Relaxed structures: Fm-3m NbC(100) on R-3m PtCoO2(11-20)

6 cells of NbC(100) on 2 of PtCoO2(11-20), with [01-1] along [1-10-1]; the film is strained by +1.0% and −4.6% in the plane and +0.7% along its normal. The learned potential PET-MAD placed the film on the substrate, for up to three pairs of terminations. DFT then relaxed up to 6 Å on each side of the interface, with the rest of the substrate held and the rest of the film rigid, and the same atoms of each slab alone.

The interface (36 C, 18 Co, 36 Nb, 36 O and 18 Pt atoms), relaxed in r2SCAN+rVV10:
144
Lattice="1.6255 5.9398 0 -9.7527 0 0 0 0 38.4" pbc="T T F"
Co -4.877 0.002 6.907
Co 0 0.002 6.907
O -6.427 1.012 6.861
O -1.551 1.012 6.861
O -6.577 4.928 6.865
O -1.701 4.928 6.865
Pt -6.5 2.97 7.033
Pt -1.624 2.97 7.033
O -8.911 0.983 8.223
O -4.034 0.983 8.223
Pt -8.938 2.97 8.209
Pt -4.062 2.97 8.209
O -4.092 4.956 8.224
O 0.785 4.956 8.224
Co -5.689 5.939 8.169
Co -0.813 5.939 8.169
Co -4.876 0 9.633
Co 0 0 9.633
O -6.5 0.965 9.635
O -1.624 0.965 9.635
O -6.503 4.975 9.636
O -1.626 4.975 9.636
Pt -6.5 2.97 9.694
Pt -1.624 2.97 9.694
Co -7.315 0 11.028
Co -2.438 0 11.028
O -8.94 0.964 11.033
O -4.063 0.964 11.033
O -4.063 4.976 11.033
O 0.814 4.976 11.033
Pt -4.063 2.97 11.057
Pt 0.813 2.97 11.057
Co -4.876 0 12.433
Co 0 0 12.433
O -6.502 0.971 12.433
O -1.625 0.971 12.433
Pt -6.502 2.97 12.433
Pt -1.625 2.97 12.433
O -6.502 4.969 12.433
O -1.625 4.969 12.433
Co -2.438 0 13.82
O -8.927 0.973 13.843
O -4.078 0.965 13.846
Pt -8.911 2.975 13.835
Pt -4.092 2.965 13.835
O -4.077 4.967 13.843
O 0.827 4.974 13.845
Co -7.315 0 13.87
Pt -1.625 2.97 15.123
O -1.615 0.982 15.185
O -1.637 4.958 15.184
Co -9.732 0.02 15.27
O -6.514 0.955 15.317
Pt -6.502 2.97 15.303
O -6.491 4.984 15.317
Co -3.272 5.92 15.27
Co -2.438 0 16.57
Pt -8.922 2.988 16.619
Pt -4.082 2.952 16.619
O -4.071 0.938 16.656
O -8.931 1.009 16.676
O -4.074 4.93 16.676
O 0.82 5.002 16.656
Co -7.315 0 16.785
Pt -1.626 2.97 17.802
O -1.792 1.01 17.96
O -1.46 4.929 17.959
Pt -6.502 2.97 18.065
Co -0.194 0.128 18.185
O -6.275 0.943 18.159
O -6.73 4.995 18.159
Co -3.058 5.812 18.184
Nb -0.814 5.939 19.739
C -0.512 0.963 20.143
C -2.741 4.974 20.143
Nb -5.454 1.01 20.218
C -6.503 2.968 20.21
Nb -7.552 4.926 20.217
C -3.527 1.977 20.293
C 0.274 3.96 20.294
Nb -8.417 1.98 20.374
Nb -1.627 2.969 20.385
Nb -4.589 3.957 20.373
C -5.69 5.938 20.43
C -0.814 5.938 22.436
C -5.409 0.986 22.475
Nb -0.571 0.963 22.516
C -8.403 1.973 22.47
Nb -3.521 1.962 22.532
C -1.627 2.969 22.518
C -4.603 3.963 22.47
Nb 0.268 3.974 22.532
C -7.597 4.951 22.475
Nb -2.682 4.974 22.517
Nb -6.503 2.968 22.582
Nb -5.691 5.938 22.553
Nb -8.41 1.976 24.71
Nb -1.628 2.97 24.708
Nb -4.594 3.957 24.709
Nb -5.434 1.015 24.762
C -0.545 0.982 24.765
C -3.517 1.97 24.791
C -6.503 2.969 24.787
C 0.263 3.967 24.791
Nb -7.575 4.924 24.763
C -2.708 4.955 24.765
C -5.69 5.938 24.81
Nb -0.813 5.937 24.79
C -5.42 0.988 27.018
Nb -0.543 0.988 27.018
C -8.4 1.978 27.018
Nb -3.523 1.978 27.018
Nb -6.503 2.968 27.018
C -1.627 2.968 27.018
C -4.607 3.958 27.018
Nb 0.269 3.958 27.018
C -7.587 4.948 27.018
Nb -2.711 4.948 27.018
Nb -5.691 5.938 27.018
C -0.814 5.938 27.018
Nb -5.421 0.989 29.221
Nb -8.401 1.979 29.221
Nb -1.628 2.969 29.221
Nb -4.608 3.959 29.221
Nb -7.588 4.949 29.221
Nb -0.815 5.939 29.221
C -0.545 0.989 29.285
C -3.525 1.979 29.285
C -6.505 2.969 29.285
C 0.268 3.959 29.285
C -2.712 4.949 29.285
C -5.692 5.939 29.285
Nb -7.316 0 31.368
Nb -0.544 0.99 31.368
Nb -3.524 1.98 31.368
Nb -6.504 2.97 31.368
Nb 0.269 3.959 31.368
Nb -2.711 4.949 31.368
C -5.419 0.989 31.602
C -8.399 1.979 31.602
C -1.627 2.969 31.602
C -4.607 3.959 31.602
C -7.587 4.949 31.602
C -0.814 5.939 31.602

The strained slab of Fm-3m NbC(100) alone (36 C and 36 Nb atoms), relaxed in r2SCAN+rVV10:
72
Lattice="1.6255 5.9398 0 -9.7527 0 0 0 0 25.6" pbc="T T F"
C -0.541 0.985 7.122
C -3.521 1.974 7.122
C -6.501 2.964 7.122
C 0.272 3.954 7.122
C -2.708 4.944 7.122
C -5.688 5.934 7.122
Nb -5.418 0.985 7.322
Nb -8.398 1.974 7.322
Nb -1.625 2.964 7.322
Nb -4.605 3.954 7.322
Nb -7.585 4.944 7.322
Nb -0.812 5.934 7.321
C -5.418 0.985 9.403
C -8.398 1.974 9.403
C -1.625 2.964 9.403
C -4.605 3.954 9.403
C -7.585 4.944 9.403
C -0.812 5.934 9.403
Nb -0.541 0.984 9.485
Nb -3.521 1.974 9.485
Nb -6.501 2.964 9.485
Nb 0.272 3.955 9.485
Nb -2.709 4.945 9.485
Nb -5.688 5.934 9.485
Nb -5.416 0.982 11.652
C -0.541 0.984 11.713
Nb -8.398 1.976 11.652
C -3.521 1.974 11.713
C -6.501 2.964 11.713
Nb -1.623 2.962 11.652
Nb -4.606 3.955 11.652
C 0.272 3.954 11.713
Nb -7.583 4.942 11.652
C -2.708 4.944 11.713
C -5.688 5.934 11.713
Nb -0.813 5.936 11.652
C -5.417 0.984 13.934
Nb -0.541 0.984 13.934
C -8.397 1.974 13.934
Nb -3.521 1.974 13.934
Nb -6.501 2.964 13.934
C -1.624 2.964 13.934
C -4.604 3.954 13.934
Nb 0.272 3.954 13.934
C -7.584 4.944 13.934
Nb -2.708 4.944 13.934
Nb -5.688 5.934 13.934
C -0.812 5.934 13.934
Nb -5.418 0.985 16.138
Nb -8.398 1.975 16.138
Nb -1.626 2.965 16.138
Nb -4.606 3.955 16.138
Nb -7.586 4.945 16.138
Nb -0.813 5.934 16.138
C -0.542 0.984 16.201
C -3.522 1.974 16.201
C -6.502 2.964 16.201
C 0.27 3.954 16.201
C -2.71 4.944 16.201
C -5.69 5.934 16.201
Nb -0.541 0.985 18.285
Nb -3.521 1.975 18.285
Nb -6.501 2.965 18.285
Nb 0.272 3.955 18.285
Nb -2.708 4.945 18.285
Nb -5.688 5.935 18.285
C -5.417 0.985 18.519
C -8.397 1.975 18.519
C -1.624 2.965 18.519
C -4.604 3.955 18.519
C -7.584 4.944 18.519
C -0.811 5.934 18.519
